Relaxed surfaces of N6V2Sc3LiMg (R3m)

Miller indices refer to the conventional cell with roughly a = 3.2 Å, c = 45.5 Å. A slab's termination, or an adsorbate's site, needn't be the most stable one. Unless it was free, the lattice is the bulk crystal's, which may come from another functional.

A (0001) slab (4 Li, 4 Mg, 24 N, 12 Sc and 8 V atoms, net moment 1.9 μB), relaxed in r2SCAN with the first 20 atoms held:
52
Lattice="5.3798 0 0 0 6.3102 0 0 0 28.8679" pbc="T T F"
Sc 2.136 -0.001 11.583
Sc 4.826 1.578 11.583
Sc 2.136 3.154 11.583
Sc 4.826 4.733 11.583
N 3.923 0 12.893
N 1.233 1.578 12.893
N 3.923 3.155 12.894
N 1.234 4.733 12.894
Sc 0.337 0 14.191
Sc 3.027 1.577 14.191
Sc 0.337 3.157 14.191
Sc 3.027 4.731 14.191
N 2.131 0.001 15.506
N 4.821 1.576 15.506
N 2.13 3.154 15.506
N 4.82 4.733 15.506
Sc 1.226 1.592 16.795
Sc 3.919 3.146 16.807
Sc 1.229 4.742 16.807
Sc 3.916 6.296 16.795
Li 3.104 1.666 7.038
Li 0.414 6.221 7.038
Li 0.376 3.138 7.243
Li 3.066 4.75 7.243
N 2.189 0.102 7.972
N 4.879 1.475 7.972
N 2.184 3.102 8.028
N 4.874 4.785 8.028
V 4.175 0.198 9.018
V 1.485 1.38 9.018
V 3.836 3.235 9.168
V 1.146 4.653 9.168
N 0.361 0.021 10.269
N 3.05 1.556 10.269
N 0.333 3.191 10.298
N 3.023 4.697 10.298
N 0.341 0.02 18.1
N 3.031 1.558 18.1
N 0.341 3.173 18.101
N 3.031 4.715 18.101
V 2.106 0.029 19.244
V 4.796 1.548 19.244
V 2.105 3.178 19.248
V 4.795 4.71 19.248
N 1.16 1.598 20.455
N 3.849 3.135 20.457
N 1.159 4.753 20.457
N 3.85 6.29 20.455
Mg 0.274 0.008 21.5
Mg 2.964 1.569 21.5
Mg 0.273 3.162 21.498
Mg 2.962 4.725 21.498

A (0001) slab (4 Li, 4 Mg, 24 N, 12 Sc and 8 V atoms, net moment 2.8 μB), relaxed in r2SCAN with the first 24 atoms held:
52
Lattice="5.3798 0 0 0 6.3102 0 0 0 30.5681" pbc="T T F"
N 1.089 1.599 11.987
N 3.78 3.133 11.987
N 1.09 4.755 11.987
N 3.779 6.288 11.987
Sc 0.202 -0.001 13.284
Sc 2.892 1.578 13.284
Sc 0.202 3.154 13.283
Sc 2.891 4.733 13.283
N 1.989 0 14.593
N 4.679 1.578 14.593
N 1.989 3.155 14.594
N 4.679 4.733 14.594
Sc 3.783 0 15.891
Sc 1.093 1.577 15.891
Sc 3.783 3.157 15.892
Sc 1.093 4.731 15.892
N 0.197 0.001 17.206
N 2.887 1.576 17.206
N 0.196 3.154 17.207
N 2.886 4.733 17.207
Sc 4.672 1.592 18.495
Sc 1.985 3.146 18.507
Sc 4.675 4.742 18.507
Sc 1.982 6.296 18.495
Mg 0.089 3.168 6.153
Li 1.208 4.744 8.742
Li 3.804 6.296 8.681
Li 1.065 1.558 8.839
Li 3.778 3.18 8.946
N 2.874 1.498 9.721
N 0.281 3.206 9.748
N 0.194 6.224 9.712
N 2.934 4.784 9.751
V 2.226 0.061 10.739
V 4.808 4.958 10.719
V 1.799 3.233 10.803
V 4.613 1.6 10.906
N 3.803 0.034 19.803
N 1.08 1.553 19.784
N 3.769 3.151 19.804
N 1.092 4.719 19.812
V 0.213 0.053 20.844
V 3.019 1.614 21.005
V 5.363 3.333 21.032
V 2.773 4.56 21.047
N 4.664 4.728 22.04
N 4.623 1.594 22.053
N 1.874 3.19 22.105
N 1.975 6.286 22.189
Mg 1.033 1.596 23.07
Mg 3.808 6.284 23.129
Mg 1.027 4.759 23.231
